Relaxed point defects in Fe5Pt4 (I4/mmm)

Each is one defect in a periodic cell, named by the atoms that it adds and removes. Nearby atoms may have rearranged, and its site needn't be the most stable one. Unless it was free, the lattice is the bulk crystal's, which may come from another functional.

One Fe vacancy (Fe39Pt32, net moment 129.9 μB), relaxed in r2SCAN:
71
Lattice="-8.2098 0 7.3661 0 8.2098 7.3661 -16.4196 16.4196 14.7322" pbc="T T T"
Fe -1.298 1.313 1.847
Fe -2.71 2.71 3.688
Fe -4.133 4.077 5.524
Fe -8.206 0.004 7.366
Pt -8.158 2.641 7.366
Fe -5.463 5.414 7.366
Fe -2.77 5.44 7.366
Pt -8.196 5.54 7.366
Pt -5.563 8.199 7.366
Pt -2.618 8.17 7.366
Pt -9.675 4.077 9.211
Pt -6.714 4.101 9.202
Pt -4.111 6.725 9.216
Fe -9.602 6.817 9.166
Fe -6.845 6.847 9.195
Fe -9.572 9.574 9.195
Fe -6.818 9.602 9.176
Pt -4.072 9.674 9.198
Fe -10.951 5.468 11.011
Pt -8.213 5.574 11.03
Pt -10.846 8.207 11.03
Fe -8.218 8.201 11.02
Pt -5.594 8.234 11.043
Pt -8.185 10.826 11.043
Fe -10.92 10.919 11.044
Fe -5.457 10.963 11.001
Pt -12.321 6.725 12.882
Fe -9.625 6.795 12.851
Fe -9.508 9.522 12.885
Pt -12.281 9.674 12.9
Fe -6.744 9.675 12.927
Fe -12.312 12.317 12.905
Pt -9.675 12.287 12.887
Pt -6.714 12.311 12.896
Fe -10.872 10.892 14.732
Fe -13.657 10.972 14.732
Fe -10.963 13.666 14.732
Fe -13.737 13.758 14.732
Fe -8.22 16.41 14.732
Fe -14.954 17.885 16.537
Pt -17.905 12.308 16.582
Pt -14.956 12.348 16.564
Fe -12.312 12.317 16.559
Fe -17.834 15.005 16.613
Pt -12.342 14.954 16.578
Fe -15.107 15.122 16.58
Pt -12.319 17.915 16.568
Fe -13.71 13.709 18.42
Pt -16.423 13.784 18.434
Pt -19.056 16.416 18.434
Fe -16.428 16.411 18.445
Pt -13.804 16.444 18.422
Pt -16.395 19.035 18.422
Fe -19.161 13.678 18.454
Fe -13.667 19.173 18.464
Pt -17.905 20.518 20.248
Pt -20.552 14.954 20.253
Fe -17.812 15.027 20.299
Fe -15.055 15.057 20.27
Fe -17.782 17.784 20.27
Fe -15.028 17.812 20.288
Pt -20.528 17.915 20.262
Pt -14.956 20.558 20.266
Pt -19.09 16.433 22.098
Pt -21.988 16.471 22.098
Pt -16.431 19.066 22.098
Fe -19.215 19.166 22.098
Pt -16.459 22.011 22.098
Fe -20.552 20.497 23.941
Fe -21.92 21.919 25.777
Fe -23.317 23.331 27.617
